Relaxed structures from a DFT study of Te on O's site in ZrO2 (P21/c)

They can include metastable forms and reference structures, such as a clean host or a free molecule. Learned potentials proposed many of the starting structures, and made any amorphous part.

A periodic cell (O95TeZr48), relaxed in HSE06:
144
Lattice="-4.2917 -10.4497 -5.2508 4.2917 -10.4497 5.2508 -11.1685 5.2249 5.2802" pbc="T T T"
Zr -3.415 -10.257 -3.718
O -4.888 -8.997 -2.665
O -4.497 -11.861 -2.464
O -4.512 -6.533 -2.494
O -2.59 -14.827 -1.804
O -7.886 -9.586 -1.809
O -2.635 -9.598 -1.812
O -2.675 -4.487 -1.803
Zr -6.05 -5.409 -1.507
Zr -6.063 -10.597 -1.444
Zr -3.784 -13.295 -1.093
Zr -8.977 -8.029 -1.062
Zr -3.8 -8.033 -1.091
O -2.082 -17.438 -0.803
O -2.075 -12.196 -0.791
O -7.247 -12.138 -0.849
O -12.354 -6.989 -0.812
O -2.049 -7.006 -0.816
O -7.242 -6.942 -0.803
O -0.148 -19.626 -0.141
O -5.385 -14.355 -0.136
O -0.226 -14.416 -0.104
O -10.539 -9.198 -0.062
O -5.399 -9.152 -0.093
O -0.23 -9.209 -0.107
O -10.544 -3.963 -0.103
O -5.345 -3.938 -0.101
O -4.928 -11.684 0.143
O -4.916 -6.48 0.131
O -10.079 -6.493 0.155
O -3.062 -13.917 0.825
O -8.215 -8.7 0.828
O -3.063 -8.723 0.813
O -13.338 -3.536 0.84
O -8.233 -3.499 0.818
O -2.967 -3.529 0.763
Zr -1.094 -2.742 0.99
Te -2.26 -0.404 1.048
Zr -1.409 -18.039 1.133
Zr -6.486 -12.827 1.094
Zr -1.324 -12.837 1.115
Zr -11.654 -7.632 1.136
Zr -6.494 -7.597 1.113
Zr -1.33 -7.642 1.118
Zr -11.641 -2.419 1.111
Zr -6.528 -2.406 1.091
Zr 0.898 -15.48 1.528
Zr -4.252 -15.426 1.536
Zr -4.253 -10.217 1.549
Zr 0.911 -10.228 1.539
Zr 1.01 -5.112 1.53
Zr -4.238 -4.989 1.526
Zr -4.694 0.354 1.547
Zr -9.403 -10.228 1.554
Zr -9.41 -5.014 1.554
O -2.483 -16.456 1.812
O -7.677 -11.322 1.821
O -2.526 -11.332 1.833
O -12.845 -6.129 1.85
O -7.68 -6.095 1.838
O -2.519 -6.115 1.821
O -7.653 -0.845 1.82
O -5.821 -14.303 2.505
O -0.634 -14.302 2.522
O -5.826 -9.085 2.515
O -0.679 -9.122 2.528
O -0.579 -3.997 2.504
O -10.969 -3.903 2.538
O -5.8 -3.849 2.515
O -10.971 -9.116 2.551
O -6.008 1.488 2.606
O -5.356 -6.545 2.747
O -5.349 -16.959 2.755
O -10.482 -11.807 2.787
O -5.367 -11.781 2.755
O -0.179 -11.789 2.769
O -10.511 -6.581 2.777
O -0.191 -6.599 2.755
O -10.499 -1.377 2.754
O -5.392 -1.283 2.769
O -8.631 -14.778 3.429
O -3.497 -14.78 3.447
O -3.515 -9.563 3.446
O -3.464 -4.294 3.398
O -8.652 -9.575 3.459
O 1.655 -9.569 3.457
O -8.64 -4.348 3.454
O -8.671 0.833 3.451
Zr -6.921 -15.882 3.749
Zr -6.931 -10.671 3.743
Zr -1.799 -10.683 3.718
Zr -6.927 -5.449 3.743
Zr -1.771 -5.437 3.719
Zr -12.064 -0.285 3.703
Zr -12.035 -10.685 3.786
Zr -12.086 -5.454 3.752
Zr -6.98 -0.227 3.806
Zr 0.573 -13.302 4.106
O 2.449 -12.533 4.063
Zr -9.788 2.404 4.115
Zr -9.817 -13.301 4.185
Zr -4.7 -13.275 4.153
Zr -9.832 -8.058 4.19
Zr -4.708 -8.047 4.159
Zr 0.464 -8.038 4.185
Zr -9.843 -2.86 4.187
Zr -4.671 -2.811 4.153
O -3.002 -12.19 4.437
O -8.1 -12.182 4.477
O -8.106 -6.97 4.457
O -3.015 -6.9 4.451
O -8.125 -1.744 4.483
O -6.259 -9.183 5.132
O -1.241 -9.129 5.136
O -6.242 -3.949 5.136
O -11.28 1.13 5.093
O -0.702 -6.407 5.349
O -10.962 -11.73 5.423
O -5.782 -11.719 5.384
O -0.759 -11.667 5.381
O -10.931 -6.502 5.414
O -5.799 -6.481 5.373
O -10.917 -1.335 5.412
O -5.792 -1.282 5.404
O -10.793 3.843 5.363
O -3.916 -3.479 6.029
O -9.086 -8.708 6.111
O -3.964 -8.672 6.076
O -9.076 -3.49 6.088
O -9.057 1.692 6.082
O 0.934 -8.387 6.175
Zr -2.265 -7.509 6.344
Zr -7.368 -7.61 6.387
Zr -7.327 -2.436 6.38
Zr -5.109 -10.225 6.769
Zr -5.13 -4.989 6.78
O -8.497 -6.027 7.037
O -8.534 -11.354 7.071
O -3.404 -6.052 7.089
O -8.484 -0.925 7.124
O -6.668 -9.118 7.745
O -6.672 -3.896 7.773
O -6.173 -6.565 7.979
Zr -7.785 -5.488 9.004
